Relaxed structures: VSi2 on CdTe(110)

The contact is strained to fit the semiconductor's face, in one or more orientations, and the learned potential PET-MAD chose the terminations. DFT then relaxed each cell, with the semiconductor's middle held.

A periodic cell with two interfaces (Cd24Si40Te28V22), relaxed in r2SCAN:
114
Lattice="4.6391 6.5606 0 -4.6391 6.5606 0 -2.7342 -0.1047 43.6953" pbc="T T T"
Cd 0 0 0
Cd 0 6.561 0
Te -2.32 8.201 0
Te 2.32 8.201 0
Cd -2.32 3.28 2.32
Te 0 4.92 2.32
Cd -2.319 9.841 2.32
Te 0 11.481 2.32
Cd -4.639 6.561 4.639
Cd 0 6.561 4.639
Te -2.32 8.201 4.639
Te 2.32 8.201 4.639
Te 0.023 4.916 6.928
Cd -2.284 3.267 6.958
Cd -2.295 9.84 6.96
Te 0.038 11.474 6.963
Cd 0.038 6.529 9.244
Te 2.385 8.147 9.237
Cd -4.563 6.543 9.292
Te -2.273 8.216 9.299
Cd -2.416 10.102 11.389
Cd -2.109 3.293 11.47
Te -0.013 5.138 11.636
Te 0.123 11.368 11.566
Te -1.521 1.779 13.879
Cd -4.096 6.212 13.96
Te -0.226 7.592 14.413
Te -3.015 9.501 14.422
Si -1.676 5.242 15.503
Si -1.68 11.78 15.585
V -0.547 3.124 16.083
V 1.823 7.371 16.119
V -2.683 7.45 16.151
V -0.635 9.588 16.16
Si -4.025 5.246 16.775
Si 0.639 5.244 16.791
Si -0.456 0.878 17.287
Si -2.898 3.066 17.264
Si -0.459 7.415 17.432
Si -2.904 9.632 17.435
V -1.692 5.245 18.041
V -1.684 11.798 18.079
Si -0.525 3.057 18.644
Si 1.799 7.443 18.649
Si -2.863 7.43 18.669
Si -0.486 9.607 18.675
Si -4.003 5.245 19.307
Si 0.642 5.243 19.303
V -2.836 3.064 19.955
V -5.163 7.426 19.954
V -0.511 7.421 19.989
V -2.851 9.628 19.988
Si -1.681 5.242 20.649
Si -1.678 11.806 20.657
Si -0.553 3.059 21.287
Si -2.803 7.429 21.285
Si 1.825 7.431 21.295
Si -0.552 9.618 21.3
V -3.998 5.248 21.92
V 0.639 5.241 21.916
Si -5.193 7.426 22.541
Si -2.816 3.058 22.554
Si -0.549 7.431 22.554
Si -2.81 9.623 22.557
Si -1.673 5.241 23.193
Si -1.681 11.807 23.194
V -2.854 7.41 23.842
V -0.522 3.07 23.856
V 1.814 7.418 23.888
V -0.523 9.632 23.867
Si -4.006 5.236 24.56
Si 0.656 5.238 24.563
Si -2.873 3.041 25.208
Si -5.154 7.426 25.171
Si -0.471 7.436 25.179
Si -2.859 9.609 25.175
V -1.687 5.246 25.775
V -1.686 11.805 25.859
Si -0.464 3.084 26.44
Si -2.905 7.375 26.381
Si -0.486 9.623 26.447
Si 1.771 7.428 26.557
Si -4.037 5.235 27.091
Si 0.673 5.257 27.106
V -2.763 3.077 27.749
V -0.633 7.424 27.684
V -5.078 7.543 27.694
V -2.837 9.426 27.712
Si -1.656 5.223 28.293
Si -0.236 3.344 28.983
Cd -1.819 11.835 28.955
Te -2.973 7.355 29.437
Te -0.254 9.374 29.462
Te -1.789 1.572 30.004
Te -2.737 11.48 31.952
Te -2.76 4.931 32.14
Cd -0.446 3.384 32.224
Cd -0.42 9.96 32.477
Cd 1.948 6.471 34.334
Te -5.024 8.123 34.399
Cd -2.747 6.418 34.472
Te -0.417 8.05 34.49
Cd -0.401 3.176 36.733
Te -2.733 11.411 36.697
Te -2.734 4.798 36.785
Cd -0.43 9.752 36.76
Cd -2.734 6.456 39.056
Cd 1.905 6.456 39.056
Te -5.054 8.096 39.056
Te -0.415 8.096 39.056
Cd -0.415 3.176 41.376
Te -2.734 4.816 41.376
Cd -0.415 9.736 41.376
Te -2.734 11.376 41.376

A periodic cell with two interfaces (Cd36Si60Te36V33), relaxed in r2SCAN:
165
Lattice="4.6391 6.5606 0 -9.2781 6.5606 0 -0.0102 3.275 41.5949" pbc="T T T"
Cd 0 0 0
Te -2.32 1.64 0
Cd -4.639 6.561 0
Cd 0 6.561 0
Te -6.959 8.201 0
Te -2.32 8.201 0
Cd -2.32 3.28 2.32
Te -4.639 4.92 2.32
Te 0 4.92 2.32
Cd -6.959 9.841 2.32
Cd -2.32 9.841 2.32
Te -4.639 11.481 2.32
Cd -4.639 6.561 4.639
Cd 0 6.561 4.639
Te -6.959 8.201 4.639
Te -2.32 8.201 4.639
Te 2.32 8.201 4.639
Cd -4.639 13.121 4.639
Cd -2.334 3.271 6.944
Te -0.022 4.907 6.944
Cd -6.939 9.877 6.944
Te -4.633 4.936 6.964
Cd -2.312 9.854 6.952
Te -4.614 11.513 6.974
Te 2.304 8.029 9.145
Cd -4.662 6.617 9.259
Cd -0.114 6.553 9.267
Te -6.924 8.295 9.3
Te -2.35 8.26 9.302
Cd -4.52 13.104 9.345
Cd -2.409 3.48 11.017
Te -0.085 4.872 11.543
Cd -6.864 10.092 11.492
Te -4.618 5.029 11.589
Cd -2.312 9.978 11.562
Te -4.539 11.716 11.772
Te -1.983 8.925 14.343
Cd -0.594 4.454 14.41
Cd -5.292 5.482 14.405
Te 1.01 7.424 14.364
Te -7.047 9.661 14.391
Cd -3.533 12.966 14.365
Si -2.912 4.896 15.539
Si 3.392 7.054 15.585
Si -4.412 9.258 15.594
V -1.118 6.769 16.127
V 0.077 9.557 16.13
V 0.414 2.292 16.19
V 1.703 5.274 16.184
V -6.08 7.548 16.194
V -2.73 10.95 16.226
Si -3.639 7.014 16.762
Si 2.579 9.298 16.761
Si -5.142 11.46 16.784
Si -0.368 4.477 17.381
Si -5.317 5.27 17.374
Si -3.476 13.223 17.384
Si 0.89 7.494 17.451
Si -1.929 8.805 17.459
Si -6.843 9.695 17.476
V -2.839 4.88 18.067
V 3.335 7.066 18.077
V -4.382 9.253 18.067
Si 0.364 2.35 18.702
Si 1.671 5.237 18.697
Si -1.163 6.705 18.685
Si -6.055 7.4 18.689
Si 0.125 9.607 18.684
Si -2.716 11.101 18.704
Si -3.604 7.056 19.317
Si 2.565 9.259 19.317
Si -5.165 11.441 19.337
V -0.394 4.511 20.005
V 0.902 7.433 20.011
V -1.949 8.88 20.01
V -6.828 9.628 20.02
V -0.643 11.809 20
V -3.497 13.255 20.006
Si -2.84 4.877 20.669
Si 3.343 7.067 20.681
Si -4.387 9.252 20.679
Si 0.388 2.298 21.324
Si 1.661 5.271 21.33
Si -1.159 6.672 21.323
Si -6.073 7.458 21.319
Si 0.114 9.644 21.317
Si -2.706 11.049 21.326
V -3.613 7.067 21.947
V 2.569 9.251 21.943
V -5.163 11.438 21.962
Si -0.397 4.541 22.58
Si 0.904 7.4 22.583
Si -1.952 8.918 22.58
Si -6.822 9.583 22.586
Si -0.644 11.775 22.575
Si -3.497 13.291 22.582
Si -2.842 4.881 23.211
Si 3.345 7.063 23.228
Si -4.387 9.254 23.234
V 1.687 5.242 23.915
V -1.175 6.702 23.904
V -6.053 7.423 23.891
V -8.902 8.891 23.892
V 0.129 9.614 23.889
V -2.727 11.078 23.908
Si -3.614 7.066 24.576
Si 2.57 9.251 24.56
Si -5.158 11.44 24.607
Si -0.386 4.504 25.203
Si 0.891 7.442 25.216
Si -1.944 8.867 25.205
Si -6.834 9.635 25.221
Si -0.654 11.818 25.203
Si -3.482 13.245 25.221
V -2.842 4.88 25.786
V 3.336 7.057 25.829
V -4.383 9.255 25.865
Si -6.015 7.368 26.444
Si -8.932 8.94 26.432
Si 0.143 9.563 26.432
Si -1.19 6.761 26.534
Si -2.732 11.132 26.54
Si 1.69 5.186 26.565
Si -3.588 7.062 27.127
Si 2.559 9.256 27.077
Si -5.17 11.432 27.187
V -0.449 4.503 27.713
V 0.916 7.455 27.745
V -1.949 8.944 27.723
V -0.606 11.76 27.723
V -6.868 9.481 27.756
V -3.439 13.404 27.753
Si -2.843 4.904 28.27
Si 3.356 7.072 28.321
Si -4.419 9.196 28.381
Te -5.951 7.189 29.534
Te -8.985 9.165 29.522
Te 0.016 9.4 29.515
Cd -3.067 11.175 29.499
Cd 1.629 5.444 29.576
Cd -1.18 6.53 29.592
Te -2.241 5.197 32.171
Te -6.952 11.52 32.329
Cd -0.057 3.41 32.385
Cd 0.097 10.08 32.35
Te -2.422 11.395 32.353
Cd -4.729 9.973 32.869
Cd -2.209 6.525 34.618
Te 0.02 8.29 34.582
Cd -2.449 13.091 34.616
Te -4.695 14.787 34.611
Cd 2.265 6.591 34.654
Te -4.67 8.006 34.777
Cd -0.01 3.275 36.956
Te -2.33 4.915 36.956
Cd -4.649 9.836 36.956
Cd -0.01 9.836 36.956
Te -6.969 11.476 36.956
Te -2.33 11.476 36.956
Cd -2.33 6.555 39.275
Cd 2.309 6.555 39.275
Te -4.649 8.195 39.275
Te -0.01 8.195 39.275
Cd -2.33 13.116 39.275
Te -4.649 14.756 39.275
